Relaxed structures: I-42d AgAlSe2(101) on P42/mnm TiO2(110)

1 cell of AgAlSe2(101) on 2 of TiO2(110), with [010] along [001]; the film is strained by +4.6% and −1.0% in the plane and −1.4% along its normal. The learned potential PET-MAD placed the film on the substrate, for up to three pairs of terminations. DFT then relaxed up to 6 Å on each side of the interface, with the rest of the substrate held and the rest of the film rigid, and the same atoms of each slab alone.

The strained slab of I-42d AgAlSe2(101) alone (8 Ag, 8 Al and 16 Se atoms), relaxed in r2SCAN+rVV10:
32
Lattice="-5.9148 0 0 -2.9574 -6.4877 0 0 0 33.6" pbc="T T F"
Se -3.096 -5.356 7.107
Se -3.263 -1.472 7.929
Al -4.13 -3.637 8.241
Al -7.509 -6.098 8.757
Se -6.135 -4.125 9.365
Ag -1.699 -1.981 9.995
Se -5.814 -0.15 10.744
Ag -4.476 -4.635 11.363
Se -3.072 -2.541 12.208
Al -4.521 -0.668 12.686
Se -6.252 -5.166 13.314
Al -1.562 -3.179 13.954
Se -6.032 -1.303 14.433
Ag -4.483 -5.676 15.235
Se -2.871 -3.664 15.902
Ag -4.474 -1.645 16.562
Se -6.029 -6.019 17.374
Al -7.478 -4.146 17.852
Se -6.252 -2.157 18.48
Al -1.562 -0.17 19.12
Se -3.075 -4.781 19.599
Ag -4.483 -2.666 20.401
Se -2.871 -0.655 21.068
Ag -7.431 -5.123 21.728
Se -6.02 -3.05 22.53
Al -1.585 -1.215 23.012
Se -3.323 -5.695 23.601
Al -4.603 -3.757 24.374
Se -3.215 -1.749 24.713
Ag -7.136 -5.701 25.11
Ag -1.382 -2.905 25.914
Se -5.412 -4.372 26.493

The interface (8 Ag, 8 Al, 48 O, 16 Se and 24 Ti atoms), relaxed in r2SCAN+rVV10:
104
Lattice="-5.9148 0 0 -2.9574 -6.4877 0 0 0 53.76" pbc="T T F"
O -5.905 -0.003 7.18
O -2.947 -0.003 7.18
Ti -7.375 -6.484 8.242
Ti -4.418 -6.484 8.242
O -7.389 -4.462 8.308
O -4.431 -4.462 8.308
O -4.43 -2.027 8.314
O -1.473 -2.027 8.314
Ti -5.911 -3.243 8.635
Ti -2.954 -3.243 8.635
O -5.915 -6.485 9.718
O -2.957 -6.485 9.718
O -5.915 -3.245 10.432
O -2.957 -3.245 10.432
Ti -5.903 -0.001 11.57
Ti -2.946 -0.001 11.57
O -7.394 -5.19 11.679
O -4.436 -5.19 11.679
O -4.437 -1.301 11.679
O -1.48 -1.301 11.679
Ti -4.437 -3.245 11.791
Ti -1.479 -3.245 11.791
O -5.915 -3.244 12.967
O -2.957 -3.244 12.967
O -2.957 0 13.671
O 0 0 13.671
O -7.394 -4.514 14.941
O -4.436 -4.514 14.941
Ti -5.915 -3.244 14.941
Ti -2.957 -3.244 14.941
O -4.436 -1.974 14.941
O -1.479 -1.974 14.941
Ti -4.436 0 14.941
Ti -1.479 0 14.941
O -2.957 0 16.21
O 0 0 16.21
O -5.915 -3.244 16.915
O -2.957 -3.244 16.915
O -7.394 -5.218 18.184
O -4.436 -5.218 18.184
Ti -4.436 -3.244 18.184
Ti -1.479 -3.244 18.184
O -4.436 -1.27 18.184
O -1.479 -1.27 18.184
Ti -2.957 0 18.184
Ti 0 0 18.184
O -5.915 -3.244 19.454
O -2.957 -3.244 19.454
O -2.957 0 20.158
O 0 0 20.158
Ti -7.382 -6.426 21.358
Ti -4.449 -6.426 21.358
O -7.397 -4.535 21.429
O -4.431 -4.532 21.429
O -4.437 -1.952 21.43
O -1.476 -1.954 21.426
Ti -5.911 -3.194 21.512
Ti -2.954 -3.193 21.512
O -5.907 -6.487 22.715
O -0.007 -0.008 22.68
O -5.916 -3.255 23.387
O -2.95 -3.219 23.392
Ti -5.886 0.001 24.474
Ti -2.929 -0.006 24.594
O -7.413 -5.245 24.718
O -4.448 -1.243 24.724
O -4.414 -5.258 24.779
Ti -4.41 -3.257 24.81
Ti -7.368 -3.243 24.819
O -1.463 -1.226 24.815
O -2.944 -3.285 25.946
O -5.891 -3.211 25.92
Se -6.419 -6.255 27.374
Ag -5.331 -1.385 27.624
Ag -2.466 -4.61 27.953
Se -1.199 -2.391 29.068
Al -2.509 -0.392 29.444
Se -4.173 -4.878 29.966
Al -5.433 -2.938 30.701
Se -4.007 -1.052 31.21
Ag -2.511 -5.444 31.927
Se -6.706 -3.542 32.638
Ag -2.394 -1.522 33.297
Se -3.95 -5.897 34.11
Al -5.399 -4.024 34.588
Se -4.173 -2.034 35.216
Al -5.397 -0.047 35.856
Se -6.91 -4.659 36.335
Ag -2.404 -2.544 37.136
Se -0.792 -0.533 37.804
Ag -5.352 -5 38.464
Se -3.95 -2.887 39.276
Al -5.399 -1.014 39.754
Se -7.13 -5.513 40.382
Al -2.44 -3.526 41.022
Se -0.995 -1.649 41.501
Ag -5.356 -6.039 42.333
Se -3.736 -4.038 42.961
Ag -5.537 -2.21 43.716
Se -4.055 -0.064 44.335
Al -2.476 -4.583 44.95
Al -2.056 -0.56 45.467
Se -7.099 -2.724 45.781
Se -3.98 -5.324 46.597

The strained slab of I-42d AgAlSe2(101) alone (8 Ag, 8 Al and 16 Se atoms), relaxed in r2SCAN+rVV10:
32
Lattice="-5.9148 0 0 -2.9574 -6.4877 0 0 0 33.6" pbc="T T F"
Se -6.29 -6.312 7.105
Ag -5.218 -1.292 7.69
Ag -8 -4.973 8.49
Se -1.136 -2.433 8.903
Al -2.529 -0.426 9.231
Se -4.207 -4.962 9.974
Al -5.413 -2.958 10.598
Se -3.942 -1.117 11.084
Ag -8.336 -5.517 11.846
Se -6.688 -3.557 12.535
Ag -2.376 -1.537 13.195
Se -3.931 -5.912 14.007
Al -5.381 -4.038 14.485
Se -4.154 -2.049 15.113
Al -5.379 -0.062 15.753
Se -6.891 -4.674 16.232
Ag -2.385 -2.558 17.034
Se -0.773 -0.547 17.701
Ag -5.333 -5.015 18.361
Se -3.931 -2.902 19.173
Al -5.381 -1.029 19.651
Se -7.111 -5.528 20.279
Al -2.421 -3.541 20.919
Se -0.977 -1.664 21.398
Ag -5.338 -6.054 22.23
Se -3.717 -4.053 22.858
Ag -5.519 -2.225 23.613
Se -4.036 -0.078 24.233
Al -2.457 -4.598 24.847
Al -2.038 -0.575 25.364
Se -7.08 -2.739 25.678
Se -3.962 -5.339 26.495
